Relaxed crystal structures

HfAl3C3 (P63/mmc), relaxed in r2SCAN:
{"group": "P6_3/mmc", "cell": {"a": 3.338, "c": 16.681}, "sites": [["Hf", "2a", 0, 0, 0], ["Al", "4f", "1/3", "2/3", 0.1298], ["Al", "2d", "1/3", "2/3", 0.75], ["C", "4f", "1/3", "2/3", 0.5886], ["C", "2c", "1/3", "2/3", 0.25]]}

ZrAl3C3 (P63/mmc), relaxed in PBEsol:
{"group": "P6_3/mmc", "cell": {"a": 3.347, "c": 16.719}, "sites": [["Zr", "2a", 0, 0, 0], ["Al", "4f", "1/3", "2/3", 0.1301], ["Al", "2d", "1/3", "2/3", 0.75], ["C", "4f", "1/3", "2/3", 0.589], ["C", "2c", "1/3", "2/3", 0.25]]}

ThAl3C3 (P63/mmc), relaxed in r2SCAN:
{"group": "P6_3/mmc", "cell": {"a": 3.448, "c": 17.878}, "sites": [["Th", "2a", 0, 0, 0], ["Al", "4f", "1/3", "2/3", 0.1384], ["Al", "2d", "1/3", "2/3", 0.75], ["C", "4f", "1/3", "2/3", 0.6011], ["C", "2c", "1/3", "2/3", 0.25]]}

CaAl3C3 (P63/mmc), relaxed in r2SCAN:
{"group": "P6_3/mmc", "cell": {"a": 3.425, "c": 17.4}, "sites": [["Ca", "2a", 0, 0, 0], ["Al", "4f", "1/3", "2/3", 0.1344], ["Al", "2d", "1/3", "2/3", 0.75], ["C", "4f", "1/3", "2/3", 0.6012], ["C", "2c", "1/3", "2/3", 0.25]]}

NdAl2C2 (P-3m1), relaxed in r2SCAN:
{"group": "P-3m1", "cell": {"a": 3.495, "c": 6.433}, "sites": [["Nd", "1a", 0, 0, 0], ["Al", "2d", "1/3", "2/3", 0.6318], ["C", "2d", "1/3", "2/3", 0.3004]]}

TbAl2C2 (P-3m1), relaxed in r2SCAN:
{"group": "P-3m1", "cell": {"a": 3.466, "c": 6.177}, "sites": [["Tb", "1a", 0, 0, 0], ["Al", "2d", "1/3", "2/3", 0.6367], ["C", "2d", "1/3", "2/3", 0.2909]]}

DyAl2C2 (P-3m1), relaxed in r2SCAN:
{"group": "P-3m1", "cell": {"a": 3.463, "c": 6.13}, "sites": [["Dy", "1a", 0, 0, 0], ["Al", "2d", "1/3", "2/3", 0.6375], ["C", "2d", "1/3", "2/3", 0.2893]]}

SmAl2C2 (P-3m1), relaxed in r2SCAN:
{"group": "P-3m1", "cell": {"a": 3.482, "c": 6.32}, "sites": [["Sm", "1a", 0, 0, 0], ["Al", "2d", "1/3", "2/3", 0.6341], ["C", "2d", "1/3", "2/3", 0.2963]]}

SmAl2C2 (Pnma), relaxed in r2SCAN:
{"group": "Pnma", "cell": {"a": 8.414, "b": 3.429, "c": 9.027}, "sites": [["Sm", "4c", 0.2609, 0.25, 0.3179], ["Al", "4c", 0.0444, 0.25, 0.6067], ["Al", "4c", 0.0987, 0.25, 0.0535], ["C", "4c", 0.4869, 0.25, 0.661], ["C", "4c", 0.3431, 0.25, 0.031]]}

SmAl2C2 (P63/mmc), relaxed in r2SCAN:
{"group": "P6_3/mmc", "cell": {"a": 3.491, "c": 12.664}, "sites": [["Sm", "2b", 0, 0, 0.25], ["Al", "4f", "1/3", "2/3", 0.933], ["C", "4f", "1/3", "2/3", 0.1013]]}
